Relaxed structures: Zn0.25Cd0.75Se/Cd0.625Mg0.375S0.6875Se0.25Te0.0625 on InP(001)

Each layer is strained to the substrate's lattice, and an alloy is one quasirandom cell.

Bulk Cd0.625Mg0.375S0.6875Se0.25Te0.0625, strained in its (001) plane (10 Cd, 6 Mg, 11 S, 4 Se and 1 Te atoms), relaxed in r2SCAN+rVV10:
32
Lattice="8.3226 0 0 0 8.3226 0 0 0 11.789" pbc="T T T"
Mg 4.23 4.159 0.703
Cd 4.234 8.316 0.723
Cd 8.253 0.047 0.811
Cd 8.265 4.121 0.787
Se 2.16 4.214 2.222
S 6.156 4.201 2.233
Se 2.106 8.3 2.288
S 6.215 8.282 2.295
Mg 6.152 6.243 3.628
Cd 6.218 2.082 3.667
Cd 2.102 2.121 3.822
Mg 2.152 6.239 3.79
Se 8.264 6.208 5.091
S 4.215 2.052 5.24
S 8.271 2.092 5.18
S 4.208 6.28 5.151
Mg 4.336 4.176 6.438
Mg 8.137 4.103 6.538
Mg 4.168 8.32 6.597
Cd 0.002 0.013 6.68
S 2.166 0.025 8.047
S 6.159 0.016 8.038
Te 2.103 4.138 8.002
S 6.205 4.136 8
Cd 6.216 2.082 9.53
Cd 6.171 6.23 9.453
Cd 2.172 6.361 9.63
Cd 2.103 1.965 9.711
Se 8.277 6.264 11.034
S 4.219 2.116 11.124
S 8.266 2.065 11.064
S 4.228 6.196 11.106

A superlattice of the two layers (32 Cd, 9 Mg, 16 S, 31 Se, 1 Te and 7 Zn atoms), relaxed in r2SCAN:
96
Lattice="8.3226 0 0 0 8.3226 0 0 0 36.1264" pbc="T T T"
Zn 0.034 0.033 0.771
Cd 0.048 4.142 0.784
Cd 4.099 4.203 0.756
Cd 4.109 8.28 0.754
Se 6.336 8.304 2.164
Se 6.224 4.188 2.277
Se 1.973 8.311 2.347
Se 2.083 4.172 2.465
Cd 6.226 2.05 3.778
Zn 2.056 2.052 3.754
Zn 2.051 6.268 3.795
Cd 6.251 6.283 3.85
Se 0.1 2.08 5.232
Se 4.027 2.07 5.229
Se 0.124 6.244 5.307
Se 4.022 6.252 5.278
Cd 0.061 0.033 6.879
Cd 4.092 0.022 6.883
Cd 0.052 4.13 6.885
Cd 4.083 4.138 6.887
Se 6.243 0.003 8.405
Se 6.241 4.167 8.434
Se 2.073 0.112 8.571
Se 2.057 4.038 8.6
Cd 6.276 2.067 10.049
Cd 2.062 6.251 10.034
Cd 6.29 6.264 10.049
Zn 2.055 2.054 10.06
Se 4.045 2.078 11.477
Se 0.125 1.964 11.592
Se 4.162 6.243 11.596
Se 0.03 6.363 11.709
Cd 4.08 0.037 13.149
Cd 0.078 4.131 13.114
Cd 4.057 4.123 13.135
Zn 0.084 0.033 13.155
Se 6.351 0.051 14.497
Se 6.235 4.142 14.588
Se 1.98 0.019 14.773
Se 2.062 4.15 14.861
Cd 6.246 6.286 16.09
Zn 2.053 2.065 16.206
Cd 6.257 2.067 16.178
Zn 2.061 6.263 16.163
Se 4.06 2.122 17.64
Se 4.069 6.208 17.594
Se 0.08 6.251 17.609
Se 0.092 2.09 17.685
Mg 4.193 4.177 19.171
Cd 4.145 8.314 19.178
Cd 8.308 4.201 19.271
Cd 0.005 8.303 19.256
Se 2.177 4.229 20.748
S 6.154 4.222 20.66
S 6.213 8.272 20.673
Se 2.103 8.282 20.837
Cd 6.22 2.067 22.083
Mg 6.148 6.265 22.07
Cd 2.099 2.126 22.332
Mg 2.166 6.225 22.325
S 8.245 2.096 23.649
Se 8.246 6.217 23.56
S 4.238 6.281 23.638
S 4.243 2.052 23.705
Mg 4.347 4.172 24.918
Mg 8.126 4.113 24.997
Mg 4.186 0 25.076
Cd 0.004 0.018 25.162
S 2.18 0.023 26.524
S 6.161 0.015 26.524
Te 2.099 4.138 26.465
S 6.209 4.136 26.473
Cd 6.163 6.223 27.936
Cd 6.214 2.087 28.01
Cd 2.184 6.354 28.118
Cd 2.115 1.972 28.195
S 8.266 2.059 29.537
Se 8.273 6.26 29.508
S 4.231 2.125 29.623
S 4.238 6.179 29.612
Cd 8.256 4.116 31.048
Mg 4.261 4.151 31.023
Cd 4.279 8.314 31.011
Cd 8.212 0.042 31.078
Se 2.143 4.19 32.49
Se 2.1 8.281 32.497
S 6.193 4.189 32.565
S 6.226 8.282 32.635
Mg 2.13 6.242 34.005
Mg 6.201 6.226 33.971
Cd 2.07 2.069 34.052
Cd 6.254 2.086 34.05
S 4.161 6.236 35.344
Se 0.013 6.346 35.437
S 4.155 2.084 35.487
S 0.013 1.973 35.556
